Relaxed structures from a DFT study of Sn(NMe2)4 adsorbed on bare Cu(111)

They can include metastable forms and reference structures, such as a clean host or a free molecule. Learned potentials proposed many of the starting structures, and made any amorphous part.

A slab (C8Cu108H24N4Sn), relaxed in rev-vdW-DF2 with the first 54 atoms held:
145
Lattice="13.2553 0 0 -6.6277 11.4794 0 0 0 30.399" pbc="T T F"
Cu 2.946 0 5.066
Cu 7.364 0 5.066
Cu 11.783 0 5.066
Cu 0.737 1.276 5.066
Cu 5.155 1.276 5.066
Cu 9.574 1.276 5.066
Cu -1.473 2.551 5.066
Cu 2.946 2.551 5.066
Cu 7.364 2.551 5.066
Cu 0.737 3.826 5.066
Cu 5.155 3.826 5.066
Cu 9.574 3.826 5.066
Cu -1.473 5.102 5.066
Cu 2.946 5.102 5.066
Cu 7.364 5.102 5.066
Cu -3.682 6.378 5.066
Cu 0.737 6.378 5.066
Cu 5.155 6.378 5.066
Cu -1.473 7.654 5.066
Cu 2.946 7.654 5.066
Cu 7.364 7.654 5.066
Cu -3.682 8.928 5.066
Cu 0.737 8.928 5.066
Cu 5.155 8.928 5.066
Cu -5.891 10.204 5.066
Cu -1.473 10.204 5.066
Cu 2.946 10.204 5.066
Cu 1.473 0 7.15
Cu 5.891 0 7.15
Cu 10.309 0 7.15
Cu -0.737 1.276 7.15
Cu 3.682 1.276 7.15
Cu 8.1 1.276 7.15
Cu 1.473 2.551 7.15
Cu 5.891 2.551 7.15
Cu 10.309 2.551 7.15
Cu -0.737 3.826 7.15
Cu 3.682 3.826 7.15
Cu 8.1 3.826 7.15
Cu -2.946 5.102 7.15
Cu 1.473 5.102 7.15
Cu 5.891 5.102 7.15
Cu -0.737 6.378 7.15
Cu 3.682 6.378 7.15
Cu 8.1 6.378 7.15
Cu -2.946 7.654 7.15
Cu 1.473 7.654 7.15
Cu 5.891 7.654 7.15
Cu -5.155 8.928 7.15
Cu -0.737 8.928 7.15
Cu 3.682 8.928 7.15
Cu -2.946 10.204 7.15
Cu 1.473 10.204 7.15
Cu 5.891 10.204 7.15
Cu 6.625 1.257 9.213
Cu 11.044 1.278 9.222
Cu 4.408 2.533 9.208
Cu 8.831 2.531 9.208
Cu 2.179 3.81 9.223
Cu 6.618 3.806 9.213
Cu 4.407 5.079 9.217
Cu 8.829 5.083 9.21
Cu 2.199 6.355 9.21
Cu 6.614 6.358 9.214
Cu -0.009 7.633 9.211
Cu 4.406 7.628 9.212
Cu 8.827 7.636 9.207
Cu -2.22 8.912 9.206
Cu 2.205 8.91 9.214
Cu 6.612 8.911 9.206
Cu -4.43 10.189 9.206
Cu -0.007 10.188 9.214
Cu 4.41 10.189 9.208
Cu -2.217 11.467 9.207
Cu 2.204 11.461 9.217
Cu -0.001 0.006 9.255
Cu 2.175 1.26 9.253
Cu 0.002 2.511 9.251
Cu -2.198 3.828 9.262
Cu -0.036 5.074 9.26
Cu -2.207 6.339 9.253
Cu 7.355 10.129 11.249
Cu 5.152 1.25 11.276
Cu 9.557 1.254 11.285
Cu 2.962 2.539 11.256
Cu 7.344 2.521 11.287
Cu 11.773 2.526 11.312
Cu 0.72 3.795 11.31
Cu 5.147 3.801 11.287
Cu 9.527 3.791 11.255
Cu 2.931 5.077 11.282
Cu 7.335 5.073 11.279
Cu 5.133 6.346 11.289
Cu 0.751 6.368 11.255
Cu 9.518 6.372 11.256
Cu 2.937 7.629 11.29
Cu 7.335 7.617 11.284
Cu -1.486 7.674 11.252
Cu -3.696 8.9 11.278
Cu 0.733 8.915 11.275
Cu 5.131 8.892 11.27
Cu -1.473 10.188 11.284
Cu 2.926 10.175 11.291
Cu -3.659 11.425 11.255
Cu 5.108 11.442 11.254
Cu 0.729 11.458 11.29
Cu 0.769 1.188 11.503
Cu -1.531 5.138 11.505
N 0.787 1.044 13.531
N -1.544 5.27 13.529
H 12.169 0.053 13.726
H 0.317 6.279 13.743
H -1.111 7.356 13.707
H 6.958 10.442 13.697
H 2.781 1.738 13.786
H 9.88 2.42 13.802
Sn -0.366 3.16 13.763
H 2.653 3.869 13.751
H 9.725 4.551 13.772
H -3.354 6.313 13.962
H -4.045 11.455 13.959
C -0.737 6.369 14.061
C 6.592 11.431 14.052
C 2.106 0.958 14.165
C -2.865 5.335 14.16
H 10.075 0.925 14.743
C 2.377 4.279 14.736
H 2.48 5.386 14.663
C 10.17 2.034 14.791
N 1.049 3.869 15.13
N 11.499 2.462 15.161
H -0.771 6.39 15.165
H 6.615 11.404 15.157
H 2.024 1.072 15.264
H -2.785 5.21 15.258
H 9.418 2.391 15.526
H 3.135 3.932 15.469
H 11.722 0.763 16.431
C 11.932 1.853 16.403
C 0.643 4.503 16.368
H 0.853 5.593 16.37
H -0.247 1.998 16.568
H -0.429 4.36 16.56
H 1.201 4.071 17.226
H 11.394 2.302 17.264

A slab (C8Cu108H24N4Sn), relaxed in vdW-DF2 with the first 54 atoms held:
145
Lattice="13.7917 0 0 -6.8958 11.9439 0 0 0 31.629" pbc="T T F"
Cu 3.065 0 5.271
Cu 7.662 0 5.271
Cu 12.259 0 5.271
Cu 0.766 1.327 5.271
Cu 5.363 1.327 5.271
Cu 9.961 1.327 5.271
Cu -1.533 2.655 5.271
Cu 3.065 2.655 5.271
Cu 7.662 2.655 5.271
Cu 0.767 3.981 5.271
Cu 5.363 3.981 5.271
Cu 9.961 3.981 5.271
Cu -1.533 5.308 5.271
Cu 3.065 5.308 5.271
Cu 7.662 5.308 5.271
Cu -3.831 6.636 5.271
Cu 0.766 6.636 5.271
Cu 5.363 6.636 5.271
Cu -1.533 7.963 5.271
Cu 3.065 7.963 5.271
Cu 7.662 7.963 5.271
Cu -3.831 9.289 5.271
Cu 0.767 9.289 5.271
Cu 5.363 9.289 5.271
Cu -6.13 10.617 5.271
Cu -1.533 10.617 5.271
Cu 3.065 10.617 5.271
Cu 1.533 0 7.439
Cu 6.13 0 7.439
Cu 10.726 0 7.439
Cu -0.766 1.327 7.439
Cu 3.831 1.327 7.439
Cu 8.428 1.327 7.439
Cu 1.533 2.655 7.439
Cu 6.13 2.655 7.439
Cu 10.726 2.655 7.439
Cu -0.766 3.981 7.439
Cu 3.831 3.981 7.439
Cu 8.428 3.981 7.439
Cu -3.065 5.308 7.439
Cu 1.533 5.308 7.439
Cu 6.13 5.308 7.439
Cu -0.767 6.636 7.439
Cu 3.831 6.636 7.439
Cu 8.428 6.636 7.439
Cu -3.065 7.963 7.439
Cu 1.533 7.963 7.439
Cu 6.13 7.963 7.439
Cu -5.363 9.289 7.439
Cu -0.767 9.289 7.439
Cu 3.831 9.289 7.439
Cu -3.065 10.617 7.439
Cu 1.533 10.617 7.439
Cu 6.13 10.617 7.439
Cu -0.001 0.006 9.641
Cu 2.247 1.302 9.636
Cu 6.889 1.299 9.583
Cu 11.493 1.331 9.599
Cu -0.004 2.605 9.65
Cu 4.579 2.626 9.573
Cu 9.184 2.622 9.572
Cu 6.879 3.949 9.583
Cu 2.248 3.955 9.601
Cu 4.576 5.274 9.586
Cu 9.181 5.278 9.572
Cu -2.297 6.575 9.636
Cu 2.283 6.602 9.575
Cu 6.874 6.604 9.582
Cu -0.014 7.931 9.575
Cu 4.577 7.927 9.583
Cu 9.177 7.94 9.567
Cu -2.316 9.266 9.567
Cu 2.29 9.262 9.584
Cu 6.869 9.26 9.567
Cu -4.615 10.593 9.566
Cu -0.009 10.591 9.582
Cu 4.585 10.593 9.573
Cu -2.307 11.925 9.568
Cu 2.292 11.917 9.586
Cu -2.283 3.974 9.657
Cu -0.049 5.263 9.654
Cu 5.356 1.289 11.735
Cu 9.938 1.293 11.743
Cu 3.081 2.632 11.7
Cu 5.346 3.942 11.749
Cu 9.891 3.928 11.697
Cu 3.036 5.269 11.741
Cu 7.616 5.262 11.739
Cu 0.777 6.621 11.702
Cu 9.869 6.628 11.692
Cu 7.613 7.907 11.743
Cu -1.553 7.994 11.691
Cu -3.852 9.243 11.734
Cu 5.328 9.239 11.732
Cu 0.759 9.264 11.738
Cu 7.649 10.501 11.689
Cu -1.531 10.591 11.743
Cu -3.793 11.856 11.691
Cu 5.302 11.887 11.701
Cu 7.631 2.608 11.751
Cu 12.248 2.613 11.806
Cu 0.734 3.933 11.807
Cu 5.327 6.587 11.752
Cu 3.049 7.924 11.754
Cu 3.038 10.574 11.753
Cu 0.755 11.91 11.751
Cu 0.832 1.166 12.055
Cu -1.642 5.386 12.056
N 0.845 1.101 14.143
N -1.657 5.442 14.141
H 12.796 0.047 14.381
H 2.833 1.837 14.372
Sn -0.391 3.277 14.442
H 10.158 4.672 14.36
H 0.167 6.519 14.394
H -1.283 7.539 14.395
H 7.337 10.953 14.391
H 10.361 2.511 14.523
H 2.664 3.997 14.484
H 2.68 0.087 14.59
H -3.511 6.423 14.585
C -0.877 6.567 14.715
C -6.851 11.929 14.71
C 2.189 1.055 14.775
C -3.004 5.463 14.768
H 2.414 5.556 15.28
H 10.631 0.981 15.367
C 2.371 4.462 15.426
C 10.664 2.079 15.477
H 0.068 0.004 15.805
H -0.909 6.546 15.81
H 2.113 1.195 15.861
N 11.983 2.567 15.889
N 1.051 3.998 15.861
H -2.929 5.319 15.854
H 9.905 2.353 16.226
H 3.132 4.205 16.178
H 0.781 5.773 17.038
H 12.281 0.826 17.106
C 12.423 1.917 17.131
C 0.632 4.684 17.091
H -0.316 2.119 17.33
H -0.418 4.494 17.31
H 1.228 4.32 17.943
H 11.836 2.297 17.981

The free adsorbate (C8H24N4Sn), relaxed in rev-vdW-DF2:
37
C8H24N4Sn
Sn 0 0 0
C 0.225 2.288 1.948
N 0.822 1.011 1.587
C 2.274 1.04 1.682
H 0.621 3.139 1.352
H 0.432 2.514 3.012
H -0.866 2.261 1.815
H 2.706 0.086 1.349
H 2.58 1.204 2.733
H 2.734 1.853 1.079
C 0.741 -2.692 -1.135
N 1.018 -1.783 -0.032
C 1.171 -2.489 1.232
H 0.571 -2.135 -2.067
H -0.146 -3.337 -0.956
H 1.604 -3.366 -1.295
H 2.055 -3.153 1.188
H 1.322 -1.78 2.059
H 0.297 -3.127 1.484
C -0.545 1.925 -2.255
N 0.18 0.709 -1.919
C 1.505 0.679 -2.521
H -0.731 1.965 -3.345
H -1.519 1.952 -1.745
H 0.008 2.851 -1.985
H 1.419 0.658 -3.624
H 2.057 -0.218 -2.208
H 2.122 1.567 -2.261
C -2.469 -0.274 1.707
N -2.021 0.064 0.364
C -2.902 -0.478 -0.659
H -1.759 0.096 2.461
H -2.593 -1.368 1.863
H -3.451 0.195 1.906
H -2.514 -0.261 -1.664
H -3.905 -0.018 -0.575
H -3.042 -1.578 -0.576

The free adsorbate (C8H24N4Sn), relaxed in vdW-DF2:
37
C8H24N4Sn
Sn 0 0 0
C 0.244 2.343 1.956
N 0.842 1.035 1.624
C 2.315 1.082 1.687
H 0.61 3.164 1.317
H 0.49 2.604 2.994
H -0.842 2.301 1.866
H 2.74 0.119 1.4
H 2.63 1.3 2.716
H 2.754 1.858 1.038
C 0.725 -2.748 -1.14
N 1.041 -1.826 -0.033
C 1.159 -2.542 1.252
H 0.602 -2.197 -2.073
H -0.19 -3.338 -0.967
H 1.551 -3.46 -1.27
H 2 -3.247 1.201
H 1.353 -1.841 2.064
H 0.259 -3.125 1.509
C -0.532 1.977 -2.278
N 0.185 0.726 -1.964
C 1.541 0.719 -2.547
H -0.674 2.055 -3.364
H -1.516 1.982 -1.806
H 0.009 2.881 -1.953
H 1.468 0.755 -3.642
H 2.07 -0.194 -2.272
H 2.154 1.579 -2.231
C -2.507 -0.311 1.73
N -2.068 0.065 0.373
C -2.945 -0.518 -0.661
H -1.825 0.095 2.479
H -2.571 -1.402 1.88
H -3.506 0.103 1.919
H -2.583 -0.264 -1.657
H -3.959 -0.111 -0.551
H -3.025 -1.616 -0.595

A slab (C8Cu108H24N4Sn), relaxed in rev-vdW-DF2 with the first 54 atoms held:
145
Lattice="13.2553 0 0 -6.6277 11.4794 0 0 0 30.399" pbc="T T F"
Cu 2.946 0 5.066
Cu 7.364 0 5.066
Cu 11.783 0 5.066
Cu 0.737 1.276 5.066
Cu 5.155 1.276 5.066
Cu 9.574 1.276 5.066
Cu -1.473 2.551 5.066
Cu 2.946 2.551 5.066
Cu 7.364 2.551 5.066
Cu 0.737 3.826 5.066
Cu 5.155 3.826 5.066
Cu 9.574 3.826 5.066
Cu -1.473 5.102 5.066
Cu 2.946 5.102 5.066
Cu 7.364 5.102 5.066
Cu -3.682 6.378 5.066
Cu 0.737 6.378 5.066
Cu 5.155 6.378 5.066
Cu -1.473 7.654 5.066
Cu 2.946 7.654 5.066
Cu 7.364 7.654 5.066
Cu -3.682 8.928 5.066
Cu 0.737 8.928 5.066
Cu 5.155 8.928 5.066
Cu -5.891 10.204 5.066
Cu -1.473 10.204 5.066
Cu 2.946 10.204 5.066
Cu 1.473 0 7.15
Cu 5.891 0 7.15
Cu 10.309 0 7.15
Cu -0.737 1.276 7.15
Cu 3.682 1.276 7.15
Cu 8.1 1.276 7.15
Cu 1.473 2.551 7.15
Cu 5.891 2.551 7.15
Cu 10.309 2.551 7.15
Cu -0.737 3.826 7.15
Cu 3.682 3.826 7.15
Cu 8.1 3.826 7.15
Cu -2.946 5.102 7.15
Cu 1.473 5.102 7.15
Cu 5.891 5.102 7.15
Cu -0.737 6.378 7.15
Cu 3.682 6.378 7.15
Cu 8.1 6.378 7.15
Cu -2.946 7.654 7.15
Cu 1.473 7.654 7.15
Cu 5.891 7.654 7.15
Cu -5.155 8.928 7.15
Cu -0.737 8.928 7.15
Cu 3.682 8.928 7.15
Cu -2.946 10.204 7.15
Cu 1.473 10.204 7.15
Cu 5.891 10.204 7.15
Cu 2.195 1.264 9.208
Cu 6.621 1.257 9.208
Cu 11.048 1.272 9.236
Cu 4.408 2.535 9.209
Cu 8.838 2.548 9.241
Cu 2.201 3.81 9.206
Cu 6.619 3.811 9.214
Cu -0.003 5.085 9.197
Cu 4.412 5.084 9.216
Cu -2.234 6.368 9.199
Cu 2.209 6.36 9.212
Cu 6.624 6.351 9.214
Cu -0.009 7.638 9.207
Cu 4.416 7.637 9.218
Cu 8.82 7.633 9.202
Cu -2.216 8.942 9.246
Cu 2.198 8.906 9.207
Cu 6.628 8.92 9.232
Cu -4.435 10.196 9.176
Cu 4.409 10.187 9.21
Cu 2.193 11.448 9.189
Cu 6.63 11.46 9.228
Cu -0.044 2.54 9.26
Cu 11.028 3.8 9.26
Cu 8.845 5.052 9.274
Cu -0.045 10.182 9.26
Cu -2.218 11.443 9.263
Cu 9.527 1.175 11.203
Cu -1.441 5.154 11.207
Cu -1.481 7.645 11.249
Cu -3.731 8.902 11.215
Cu 2.89 0.003 11.26
Cu 0.706 1.268 11.285
Cu 5.138 1.283 11.258
Cu 2.934 2.539 11.275
Cu 7.337 2.529 11.27
Cu 0.746 3.823 11.267
Cu 5.14 3.811 11.293
Cu 2.941 5.08 11.288
Cu 7.352 5.066 11.299
Cu 5.144 6.346 11.286
Cu 0.75 6.369 11.276
Cu 9.553 6.374 11.286
Cu 2.946 7.623 11.288
Cu 7.327 7.611 11.28
Cu 0.745 8.895 11.273
Cu 5.145 8.899 11.292
Cu 2.935 10.152 11.277
Cu 7.358 10.177 11.343
Cu 5.154 11.428 11.271
Cu 0.723 11.456 11.264
Cu 11.775 2.529 11.45
Cu 9.569 3.805 11.489
Cu -1.469 10.201 11.556
N 10.689 3.128 13.047
H 9.617 1.292 13.33
H -1.516 4.965 13.37
H 1.335 1.419 13.626
H 9.099 6.67 13.553
Sn -3.954 10.074 13.583
N -1.71 10.242 13.643
H 4.698 0.872 13.836
H -1.16 8.2 13.831
C 10.115 2.091 13.914
C -1.938 4.113 13.936
H 6.88 7.864 14.015
H 6.351 0.262 14.114
C 5.279 0.045 14.274
C -0.973 9.167 14.323
H 0.115 9.356 14.265
H 10.898 1.607 14.529
H -1.111 3.657 14.516
C -3.854 7.12 14.546
H 9.354 2.522 14.594
H -2.758 7.162 14.566
C 1.65 1.313 14.681
H 10.579 4.52 14.654
H 2.496 2.019 14.844
N -4.445 8.407 14.799
C 7.364 8.29 14.93
N -4.654 11.421 14.988
H 6.911 9.272 15.128
H 0.807 1.66 15.313
H 9.066 6.398 15.314
H 5.091 0.023 15.364
H -1.253 9.092 15.392
H 7.12 7.61 15.766
C -4.289 11.235 16.381
H -4.036 10.183 16.576
H 3.195 0.393 16.69
H 1.486 0.028 17.036

A slab (C8Cu108H24N4Sn), relaxed in vdW-DF2 with the first 54 atoms held:
145
Lattice="13.7917 0 0 -6.8958 11.9439 0 0 0 31.629" pbc="T T F"
Cu 3.065 0 5.271
Cu 7.662 0 5.271
Cu 12.259 0 5.271
Cu 0.766 1.327 5.271
Cu 5.363 1.327 5.271
Cu 9.961 1.327 5.271
Cu -1.533 2.655 5.271
Cu 3.065 2.655 5.271
Cu 7.662 2.655 5.271
Cu 0.767 3.981 5.271
Cu 5.363 3.981 5.271
Cu 9.961 3.981 5.271
Cu -1.533 5.308 5.271
Cu 3.065 5.308 5.271
Cu 7.662 5.308 5.271
Cu -3.831 6.636 5.271
Cu 0.766 6.636 5.271
Cu 5.363 6.636 5.271
Cu -1.533 7.963 5.271
Cu 3.065 7.963 5.271
Cu 7.662 7.963 5.271
Cu -3.831 9.289 5.271
Cu 0.767 9.289 5.271
Cu 5.363 9.289 5.271
Cu -6.13 10.617 5.271
Cu -1.533 10.617 5.271
Cu 3.065 10.617 5.271
Cu 1.533 0 7.439
Cu 6.13 0 7.439
Cu 10.726 0 7.439
Cu -0.766 1.327 7.439
Cu 3.831 1.327 7.439
Cu 8.428 1.327 7.439
Cu 1.533 2.655 7.439
Cu 6.13 2.655 7.439
Cu 10.726 2.655 7.439
Cu -0.766 3.981 7.439
Cu 3.831 3.981 7.439
Cu 8.428 3.981 7.439
Cu -3.065 5.308 7.439
Cu 1.533 5.308 7.439
Cu 6.13 5.308 7.439
Cu -0.767 6.636 7.439
Cu 3.831 6.636 7.439
Cu 8.428 6.636 7.439
Cu -3.065 7.963 7.439
Cu 1.533 7.963 7.439
Cu 6.13 7.963 7.439
Cu -5.363 9.289 7.439
Cu -0.767 9.289 7.439
Cu 3.831 9.289 7.439
Cu -3.065 10.617 7.439
Cu 1.533 10.617 7.439
Cu 6.13 10.617 7.439
Cu 2.271 11.893 9.542
Cu 2.28 1.303 9.582
Cu 6.884 1.297 9.575
Cu 11.494 1.324 9.617
Cu -0.066 2.639 9.644
Cu 4.583 2.629 9.574
Cu 9.197 2.646 9.622
Cu 2.286 3.952 9.573
Cu 6.885 3.954 9.582
Cu -0.001 5.28 9.557
Cu 4.589 5.279 9.586
Cu -2.334 6.62 9.554
Cu 2.296 6.606 9.581
Cu 6.891 6.595 9.579
Cu -0.015 7.94 9.572
Cu 4.593 7.934 9.586
Cu 9.173 7.942 9.575
Cu -2.322 9.303 9.633
Cu 2.284 9.256 9.573
Cu 6.89 9.271 9.597
Cu -4.62 10.601 9.555
Cu -0.066 10.583 9.643
Cu 4.581 10.591 9.577
Cu -2.316 11.893 9.65
Cu 6.89 11.917 9.59
Cu 11.466 3.942 9.654
Cu 9.206 5.234 9.659
Cu 9.894 1.178 11.625
Cu -1.485 5.387 11.628
Cu 0.714 1.313 11.729
Cu 5.338 1.328 11.706
Cu 3.048 2.626 11.731
Cu 7.629 2.619 11.729
Cu 0.774 3.968 11.724
Cu 3.058 5.267 11.75
Cu 0.788 6.617 11.736
Cu 5.349 6.583 11.747
Cu 9.935 6.623 11.726
Cu 3.068 7.911 11.749
Cu 7.607 7.897 11.729
Cu -1.547 7.953 11.693
Cu 0.781 9.236 11.726
Cu -3.906 9.252 11.702
Cu 3.052 10.537 11.738
Cu -3.904 11.931 11.735
Cu 0.75 11.906 11.717
Cu 5.35 11.877 11.728
Cu 5.344 3.951 11.758
Cu 7.649 5.254 11.762
Cu 5.345 9.242 11.754
Cu 7.622 10.575 11.788
Cu 12.261 2.618 12.008
Cu 9.933 3.972 12.056
Cu -1.486 10.606 12.113
N 11.115 3.259 13.626
H 10.043 1.426 13.918
H -1.614 5.09 13.955
H 1.333 1.295 14.248
Sn -4.072 10.427 14.221
N -1.759 10.62 14.262
H 9.393 6.943 14.355
H 4.949 0.794 14.481
C 10.529 2.21 14.504
C -2.049 4.265 14.525
H -1.219 8.568 14.46
H 6.587 0.171 14.739
C -1.015 9.524 14.945
H 0.066 9.704 14.881
C -1.374 11.911 14.906
H 7.276 8.191 15.007
H 11.306 1.736 15.119
H -1.247 3.809 15.123
H -2.867 7.478 15.078
H 9.775 2.642 15.177
H 11 4.685 15.217
C -3.942 7.43 15.242
C 1.729 1.258 15.266
H 2.577 1.964 15.323
N -4.495 8.754 15.536
N -4.814 11.83 15.636
C 7.852 8.645 15.834
H 0.944 1.635 15.939
H -1.29 9.452 16.006
H 7.433 9.629 16.048
H -1.55 11.882 15.989
H 9.666 6.763 16.096
H 7.713 8.006 16.716
C -4.337 11.742 17.026
H 3.416 0.463 17.225
H -4.05 10.718 17.265
H 1.753 0.097 17.712
